Relaxed structures: P4/nmm SnO(001) on P63mc InN(11-20)

5 cells of SnO(001) on 2 of InN(11-20), with [2-10] along [1-101]; the film is strained by +2.1% and −4.7% in the plane and +1.3% along its normal. The learned potential PET-MAD placed the film on the substrate, for up to three pairs of terminations. DFT then relaxed up to 6 Å on each side of the interface, with the rest of the substrate held and the rest of the film rigid, and the same atoms of each slab alone.

The strained slab of P4/nmm SnO(001) alone (50 O and 50 Sn atoms), relaxed in r2SCAN+rVV10:
100
Lattice="5.723 6.1322 0 -5.723 6.1322 0 0 0 35.84" pbc="T T F"
Sn -0.022 1.064 7.005
Sn 1.122 4.743 7.005
Sn -2.312 5.97 7.005
Sn 2.267 8.423 7.005
Sn -1.167 9.649 7.005
O 0.551 2.904 8.123
O -2.883 4.13 8.123
O 1.695 6.583 8.123
O -1.739 7.81 8.123
O -0.594 11.488 8.123
O 2.839 4.13 8.232
O -0.594 5.356 8.232
O -4.029 6.583 8.233
O 3.984 7.809 8.232
O 0.55 9.036 8.232
Sn -1.166 3.517 9.345
Sn 3.412 5.97 9.346
Sn -0.022 7.196 9.345
Sn -3.456 8.422 9.346
Sn 1.123 10.876 9.345
Sn -0.017 1.059 11.923
Sn 1.128 4.738 11.923
Sn -2.306 5.965 11.923
Sn 2.273 8.418 11.923
Sn -1.161 9.644 11.923
O 0.556 2.897 13.039
O -2.878 4.124 13.039
O 1.7 6.577 13.039
O -1.733 7.803 13.039
O -0.589 11.482 13.039
O 2.845 4.125 13.14
O -0.589 5.351 13.14
O -4.023 6.578 13.14
O 3.99 7.804 13.14
O 0.556 9.031 13.14
Sn -1.161 3.511 14.257
Sn 3.417 5.964 14.257
Sn -0.016 7.191 14.257
Sn -3.45 8.417 14.257
Sn 1.128 10.87 14.257
Sn -0.017 1.059 16.754
Sn 1.128 4.738 16.754
Sn -2.306 5.965 16.754
Sn 2.273 8.418 16.754
Sn -1.161 9.644 16.754
O 0.556 2.897 17.87
O -2.878 4.124 17.87
O 1.7 6.577 17.87
O -1.733 7.803 17.87
O -0.589 11.482 17.87
O 2.845 4.125 17.971
O -0.589 5.351 17.971
O -4.023 6.578 17.971
O 3.99 7.804 17.971
O 0.556 9.031 17.971
Sn -1.161 3.511 19.088
Sn 3.417 5.964 19.088
Sn -0.016 7.191 19.088
Sn -3.45 8.417 19.088
Sn 1.128 10.87 19.088
Sn -0.017 1.059 21.585
Sn 1.128 4.738 21.585
Sn -2.306 5.965 21.585
Sn 2.273 8.418 21.585
Sn -1.161 9.644 21.585
O 0.556 2.897 22.701
O -2.878 4.124 22.701
O 1.7 6.577 22.701
O -1.733 7.803 22.701
O -0.589 11.482 22.701
O 2.845 4.125 22.802
O -0.589 5.351 22.802
O -4.023 6.578 22.802
O 3.99 7.804 22.802
O 0.556 9.031 22.802
Sn -1.161 3.511 23.919
Sn 3.417 5.964 23.919
Sn -0.016 7.191 23.919
Sn -3.45 8.417 23.919
Sn 1.128 10.87 23.919
Sn -0.023 1.067 26.532
Sn 1.121 4.747 26.532
Sn -2.313 5.973 26.532
Sn 2.266 8.426 26.532
Sn -1.168 9.653 26.532
O 0.548 2.907 27.643
O -2.886 4.133 27.643
O 1.692 6.586 27.643
O -1.742 7.813 27.643
O -0.597 11.492 27.643
O 2.837 4.133 27.754
O -0.596 5.359 27.754
O -4.03 6.585 27.754
O 3.982 7.812 27.754
O 0.548 9.038 27.754
Sn -1.169 3.52 28.877
Sn 3.409 5.973 28.877
Sn -0.024 7.199 28.877
Sn -3.458 8.426 28.877
Sn 1.12 10.879 28.877
